Relaxed point defects in SbAl2Te2Li (I-4m2)

Each is one defect in a periodic cell, named by the atoms that it adds and removes. Nearby atoms may have rearranged, and its site needn't be the most stable one. Unless it was free, the lattice is the bulk crystal's, which may come from another functional.

Al in place of one Li atom (Al51Li24Sb25Te50, charge +2), relaxed in r2SCAN+rVV10:
150
Lattice="-10.7447 -10.7447 -9.5397 -10.7447 10.7447 -9.5397 10.7447 -10.7447 -9.5397" pbc="T T T"
Te -12.889 -8.594 -25.529
Te -8.609 -8.597 -25.531
Li -8.595 -10.738 -23.852
Li -12.886 -6.447 -23.848
Li -8.598 -6.45 -23.85
Te -10.742 -10.743 -22.171
Te -6.459 -10.741 -22.173
Te -10.745 -6.461 -22.169
Te -6.462 -6.46 -22.171
Al -2.138 -17.101 -20.647
Al -6.459 -12.876 -20.61
Al -2.156 -12.858 -20.632
Al -10.747 -8.603 -20.624
Al -6.435 -8.602 -20.623
Al -2.149 -8.599 -20.634
Al -15.037 -4.328 -20.606
Al -10.749 -4.318 -20.614
Al -6.46 -4.328 -20.607
Al -2.156 -4.343 -20.632
Sb -4.299 -12.895 -19.08
Sb -8.596 -8.603 -19.063
Sb -4.292 -8.601 -19.07
Sb -0.003 -8.601 -19.079
Sb -4.298 -4.307 -19.078
Sb -8.604 -0.001 -19.078
Sb -12.884 -4.31 -19.041
Sb -8.611 -4.312 -19.041
Al -17.222 -2.145 -17.551
Al -0.005 -19.344 -17.536
Al -4.278 -15.055 -17.549
Al -0.005 -15.03 -17.535
Al -4.262 -10.753 -17.525
Al -8.505 -10.737 -17.514
Al -0.001 -10.745 -17.522
Al -12.987 -6.47 -17.513
Al -8.507 -6.471 -17.513
Al -4.262 -6.451 -17.525
Al -0.002 -6.458 -17.523
Al -0.005 -2.173 -17.535
Al -12.909 -2.142 -17.518
Al -8.589 -2.143 -17.518
Al -4.28 -2.145 -17.549
Te -2.144 -15.054 -15.986
Te 2.137 -15.057 -15.988
Te -2.137 -10.751 -15.96
Te 2.134 -10.752 -15.956
Te -2.137 -6.444 -15.96
Te 2.133 -6.444 -15.957
Te -10.747 -2.18 -15.977
Te -15.074 -2.123 -15.998
Te -6.426 -2.125 -15.994
Te -2.145 -2.137 -15.987
Te 2.136 -2.14 -15.987
Te -15.067 2.148 -15.996
Te -10.75 2.143 -15.97
Te -6.429 2.148 -15.993
Te -6.404 -10.774 -15.945
Te -10.745 -6.456 -15.888
Te -6.404 -6.424 -15.946
Li -6.387 -8.595 -14.377
Li -6.394 -12.942 -14.308
Li -2.134 -12.906 -14.306
Li 2.141 -12.909 -14.306
Al -10.751 -8.604 -14.312
Li -2.159 -8.594 -14.303
Li 2.157 -8.594 -14.301
Li -2.133 -4.28 -14.31
Li 2.144 -4.28 -14.308
Li -15.085 -4.245 -14.312
Li -6.394 -4.246 -14.31
Li -15.055 0.015 -14.312
Li -10.742 -0.011 -14.316
Li -6.427 0.015 -14.31
Li -2.139 0.009 -14.31
Li -15.058 4.289 -14.311
Li -10.742 4.304 -14.317
Li -6.427 4.289 -14.31
Li -10.741 -4.234 -14.243
Te -8.608 -8.597 -12.73
Te -12.918 -4.254 -12.676
Te -8.571 -4.254 -12.675
Te -12.9 0.011 -12.659
Te -8.591 0.011 -12.66
Te -12.9 4.28 -12.662
Te -8.591 4.278 -12.663
Te -4.273 -12.926 -12.623
Te -0.001 -12.918 -12.624
Te 4.273 -12.925 -12.623
Te -4.331 -8.6 -12.647
Te -0.004 -8.602 -12.65
Te 4.319 -8.599 -12.642
Te -4.274 -4.278 -12.627
Te 0.001 -4.283 -12.628
Te 4.277 -4.276 -12.627
Te -4.285 0.003 -12.633
Te -4.287 4.284 -12.632
Al -8.619 -10.84 -11.106
Al -4.293 -10.76 -11.102
Al -0.006 -10.751 -11.095
Al 4.28 -10.761 -11.099
Al 8.606 -10.84 -11.107
Al -0.004 -6.452 -11.098
Al -8.619 -6.358 -11.106
Al -4.293 -6.442 -11.102
Al 4.282 -6.439 -11.1
Al -8.599 -2.112 -11.093
Al -4.293 -2.133 -11.07
Al -0.003 -2.141 -11.076
Al -8.605 2.145 -11.093
Al -4.319 2.142 -11.083
Al -8.598 6.4 -11.093
Sb -6.459 -10.736 -9.578
Sb 6.449 -10.736 -9.576
Sb -6.46 -6.464 -9.578
Sb 6.451 -6.461 -9.577
Sb -10.751 -6.447 -9.556
Sb -2.152 -10.747 -9.541
Sb -2.15 -6.458 -9.543
Sb 2.141 -6.458 -9.54
Sb -6.454 -2.15 -9.541
Sb -2.14 -2.151 -9.503
Sb -10.749 -2.141 -9.549
Sb 2.135 -2.149 -9.503
Sb -6.461 2.145 -9.529
Sb -2.154 2.141 -9.524
Sb -10.748 6.43 -9.549
Sb -6.454 6.438 -9.539
Al -6.467 -8.601 -8.005
Al -2.155 -8.602 -7.984
Al 2.146 -8.602 -7.98
Al 6.458 -8.599 -8.004
Al -6.477 -4.312 -8.012
Al -2.165 -4.32 -7.981
Al 2.158 -4.318 -7.98
Al -6.49 -0.008 -7.986
Al -2.242 0.007 -7.972
Al -6.49 4.295 -7.984
Te -4.329 -4.326 -6.458
Te 4.321 -4.324 -6.456
Te -0.002 -4.279 -6.441
Te -4.346 -0.026 -6.403
Te 0.001 -0.007 -6.35
Te -4.345 4.319 -6.403
Li -4.345 -2.198 -4.77
Li -4.366 2.15 -4.831
Li 0.002 -2.221 -4.708
Te -2.151 2.148 -3.19
Te -2.173 -2.199 -3.137
Te 2.17 -2.199 -3.136
Sb -0.007 -0.008 -0.014

One Li vacancy (Al50Li24Sb25Te50, charge -1), relaxed in r2SCAN+rVV10:
149
Lattice="-10.7447 -10.7447 -9.5397 -10.7447 10.7447 -9.5397 10.7447 -10.7447 -9.5397" pbc="T T T"
Te -8.597 -12.889 -25.517
Te -8.597 -8.59 -25.518
Li -8.583 -10.732 -23.85
Li -8.582 -6.436 -23.85
Li -12.88 -6.436 -23.85
Te -6.439 -15.042 -22.18
Te -10.738 -10.749 -22.184
Te -6.439 -10.747 -22.182
Te -10.737 -6.449 -22.184
Te -6.438 -6.449 -22.183
Al -2.145 -17.26 -20.673
Al -6.457 -12.896 -20.623
Al -2.152 -12.92 -20.639
Al -10.746 -8.603 -20.619
Al -6.465 -8.6 -20.623
Al -2.156 -8.601 -20.628
Al -15.039 -4.308 -20.624
Al -10.748 -4.302 -20.629
Al -6.46 -4.306 -20.622
Al -2.154 -4.283 -20.636
Sb -4.301 -12.9 -19.08
Sb -8.602 -8.599 -19.065
Sb -4.308 -8.602 -19.078
Sb -0.002 -8.603 -19.077
Sb -12.891 -4.316 -19.07
Sb -8.607 -4.318 -19.068
Sb -4.303 -4.304 -19.079
Sb -0.006 -4.298 -19.078
Sb -12.9 -0.008 -19.082
Sb -8.6 -0.007 -19.082
Al -0.005 -19.345 -17.54
Al -4.299 -15.056 -17.536
Al -0.003 -15.065 -17.536
Al -4.318 -10.751 -17.52
Al -0.003 -10.757 -17.528
Al -8.658 -10.742 -17.486
Al -12.833 -6.458 -17.486
Al -8.664 -6.459 -17.482
Al -4.323 -6.452 -17.52
Al -0.004 -6.449 -17.527
Al -12.894 -2.162 -17.531
Al -8.604 -2.162 -17.532
Al -17.198 -2.146 -17.537
Al -4.3 -2.146 -17.536
Al -0.004 -2.138 -17.536
Te -6.446 -15.038 -15.982
Te -2.15 -15.038 -15.979
Te 2.148 -15.038 -15.978
Te -6.458 -10.734 -15.974
Te -2.151 -10.74 -15.975
Te 2.152 -10.74 -15.977
Te -6.462 -6.452 -15.973
Te -15.029 -6.449 -15.976
Te -2.154 -6.444 -15.976
Te 2.153 -6.442 -15.977
Te -10.746 -2.163 -15.973
Te -15.046 -2.145 -15.982
Te -6.448 -2.145 -15.983
Te -2.151 -2.145 -15.978
Te -15.042 2.154 -15.978
Te -10.748 2.153 -15.979
Te -6.451 2.153 -15.979
Te -2.153 2.155 -15.977
Te -10.743 -10.592 -15.908
Te -10.748 -6.596 -15.899
Li -10.733 -4.365 -14.356
Li -6.446 -12.877 -14.308
Li -2.14 -12.884 -14.31
Li 2.166 -12.884 -14.311
Li -6.514 -8.588 -14.269
Li -2.146 -8.585 -14.305
Li 2.172 -8.585 -14.307
Li -15.022 -4.295 -14.311
Li -6.443 -4.295 -14.31
Li -2.139 -4.286 -14.31
Li 2.164 -4.286 -14.31
Li -15.03 0.009 -14.311
Li -10.733 0.001 -14.314
Li -6.435 0.008 -14.311
Li -2.136 0.012 -14.31
Li -15.028 4.31 -14.309
Li -10.731 4.317 -14.314
Li -6.435 4.31 -14.311
Te -12.742 -8.599 -12.713
Te -8.743 -8.6 -12.72
Te -4.312 -8.599 -12.651
Te 4.323 -8.598 -12.652
Te -8.601 -12.884 -12.644
Te -4.294 -12.901 -12.641
Te 0.007 -12.894 -12.647
Te 4.305 -12.899 -12.639
Te 0.007 -8.598 -12.645
Te -12.878 -4.315 -12.647
Te -8.599 -4.315 -12.647
Te -4.292 -4.298 -12.64
Te 0.006 -4.301 -12.643
Te -12.887 -0.005 -12.642
Te -8.591 -0.007 -12.642
Te -4.293 -0.003 -12.643
Te -12.884 4.299 -12.641
Te -8.589 4.298 -12.641
Te -4.292 4.293 -12.645
Al -0.005 -10.75 -11.093
Al -8.606 -10.686 -11.133
Al -4.31 -10.748 -11.092
Al 4.301 -10.745 -11.092
Al 8.599 -10.687 -11.13
Al -8.607 -6.517 -11.137
Al -4.31 -6.457 -11.092
Al -0.004 -6.452 -11.092
Al 4.301 -6.455 -11.092
Al -8.599 -2.176 -11.099
Al -4.292 -2.152 -11.082
Al -0.001 -2.154 -11.085
Al -8.595 2.142 -11.089
Al -4.285 2.143 -11.083
Al -8.601 6.461 -11.095
Sb -6.463 -10.743 -9.552
Sb 6.454 -10.744 -9.551
Sb -10.747 -6.456 -9.555
Sb -6.465 -6.46 -9.554
Sb 6.455 -6.457 -9.553
Sb -2.155 -6.451 -9.542
Sb 2.145 -6.451 -9.542
Sb -10.747 -2.163 -9.541
Sb -6.45 -2.158 -9.541
Sb -2.145 -2.142 -9.528
Sb 2.143 -2.141 -9.528
Sb -6.444 2.141 -9.539
Sb -2.146 2.145 -9.526
Sb -6.45 6.442 -9.54
Al -6.45 -8.601 -7.993
Al -2.154 -8.601 -7.991
Al 2.144 -8.601 -7.991
Al 6.442 -8.6 -7.994
Al -6.453 -4.314 -7.997
Al -2.148 -4.297 -7.99
Al 2.143 -4.296 -7.991
Al -6.431 -0.009 -7.982
Al -6.43 4.292 -7.983
Al -2.086 0.002 -7.947
Te -4.301 -4.295 -6.442
Te 0.001 -4.276 -6.431
Te -4.286 0.009 -6.436
Li -4.276 -2.134 -4.769
Li 0.012 -2.063 -4.812
Li -4.207 2.158 -4.736
Te -2.134 -2.137 -3.105
Sb -0.002 -0.001 -0.014
